Relaxed structures from a DFT study of these cases:
- P in place of one Al atom in the top plane of the Al(111) surface
- P in place of one Al atom 2.4 Å below the Al(111) surface
- P in place of one Al atom 4.7 Å below the Al(111) surface

They can include metastable forms, forms that only their symmetry keeps from distorting, and reference structures, such as a clean host or a free molecule. Many lattices were held, and may come from another functional. Learned potentials proposed many of the starting structures, and made any amorphous part.

A slab (41 Al and 1 P atoms), relaxed in rev-vdW-DF2 with the first 14 atoms held:
42
Lattice="7.553 0 0 -3.7765 6.5411 0 0 0 25.2" pbc="T T F"
Al 4.316 0.623 5.5
Al -0.54 1.557 5.5
Al 2.158 2.492 5.5
Al 4.856 3.426 5.5
Al 0 4.361 5.5
Al 2.697 5.295 5.5
Al -2.158 6.23 5.5
Al 5.935 0.311 7.831
Al 1.079 1.246 7.831
Al 3.776 2.18 7.831
Al -1.079 3.115 7.831
Al 1.618 4.049 7.831
Al 4.316 4.984 7.831
Al -0.54 5.918 7.831
Al 0.005 0.004 10.123
Al 2.699 0.932 10.123
Al 5.399 1.871 10.13
Al 0.539 2.804 10.124
Al 3.237 3.734 10.125
Al -1.61 4.671 10.135
Al 1.074 5.606 10.133
Al 4.347 0.636 12.506
Al -0.508 1.57 12.492
Al 2.186 2.502 12.492
Al 4.868 3.442 12.515
Al 0.014 4.381 12.509
Al 2.717 5.309 12.477
Al -2.143 6.25 12.507
Al 5.974 0.315 14.821
Al 3.787 2.185 14.833
Al -1.045 3.128 14.799
Al 1.647 4.076 14.826
Al -0.534 5.953 14.846
Al 1.078 1.254 14.855
Al 4.341 5.002 14.873
Al 5.578 1.86 17.129
P 0.462 0.649 17.19
Al 2.883 1.042 17.21
Al 0.647 3.054 17.155
Al 3.355 3.797 17.189
Al -1.565 4.67 17.163
Al 1.141 5.702 17.19

A slab (41 Al and 1 P atoms), relaxed in rev-vdW-DF2 with the first 14 atoms held:
42
Lattice="7.553 0 0 -3.7765 6.5411 0 0 0 25.2" pbc="T T F"
Al 4.316 0.623 5.5
Al -0.54 1.557 5.5
Al 2.158 2.492 5.5
Al 4.856 3.426 5.5
Al 0 4.361 5.5
Al 2.697 5.295 5.5
Al -2.158 6.23 5.5
Al 5.935 0.311 7.831
Al 1.079 1.246 7.831
Al 3.776 2.18 7.831
Al -1.079 3.115 7.831
Al 1.618 4.049 7.831
Al 4.316 4.984 7.831
Al -0.54 5.918 7.831
Al 0.004 0.001 10.119
Al 2.697 0.933 10.129
Al 5.397 1.872 10.142
Al 0.54 2.805 10.116
Al 3.236 3.731 10.117
Al -1.621 4.671 10.122
Al 1.081 5.609 10.115
Al 4.319 0.609 12.509
Al -0.531 1.562 12.521
Al 2.165 2.509 12.546
Al 4.846 3.425 12.521
Al 0.003 4.344 12.515
Al 2.685 5.299 12.511
Al -2.159 6.225 12.498
P 1.618 4.117 14.731
Al 5.916 0.283 14.829
Al 1.086 1.262 14.826
Al 3.766 2.19 14.84
Al -1.038 3.103 14.839
Al 4.293 4.965 14.821
Al -0.52 5.89 14.812
Al 1.057 5.558 17.148
Al 2.684 0.928 17.177
Al 5.384 1.847 17.221
Al 0.555 2.765 17.162
Al 3.227 3.74 17.16
Al -1.602 4.649 17.174
Al 3.753 6.501 17.179

A slab (41 Al and 1 P atoms), relaxed in rev-vdW-DF2 with the first 14 atoms held:
42
Lattice="7.553 0 0 -3.7765 6.5411 0 0 0 25.2" pbc="T T F"
Al 4.316 0.623 5.5
Al -0.54 1.557 5.5
Al 2.158 2.492 5.5
Al 4.856 3.426 5.5
Al 0 4.361 5.5
Al 2.697 5.295 5.5
Al -2.158 6.23 5.5
Al 5.935 0.311 7.831
Al 1.079 1.246 7.831
Al 3.776 2.18 7.831
Al -1.079 3.115 7.831
Al 1.618 4.049 7.831
Al 4.316 4.984 7.831
Al -0.54 5.918 7.831
Al 2.701 0.927 10.123
Al 5.386 1.868 10.123
Al 0.536 2.802 10.087
Al 3.249 3.715 10.131
Al -1.61 4.693 10.13
Al 1.081 5.612 10.122
Al 3.75 6.539 10.129
Al -0.557 1.572 12.483
Al 2.144 2.477 12.483
Al 4.856 3.418 12.484
Al 0.011 4.374 12.481
Al 2.681 5.3 12.482
Al -2.157 6.239 12.486
P 4.289 0.64 12.944
Al 5.971 0.318 14.828
Al 1.072 1.254 14.794
Al 3.735 2.23 14.838
Al -1.088 3.113 14.791
Al 1.599 4.055 14.791
Al 4.308 4.985 14.789
Al -0.577 5.881 14.837
Al 0.002 0.023 17.23
Al 2.709 0.945 17.159
Al 5.367 1.873 17.154
Al 0.529 2.827 17.241
Al 3.226 3.772 17.233
Al -1.639 4.683 17.231
Al 1.068 5.645 17.155
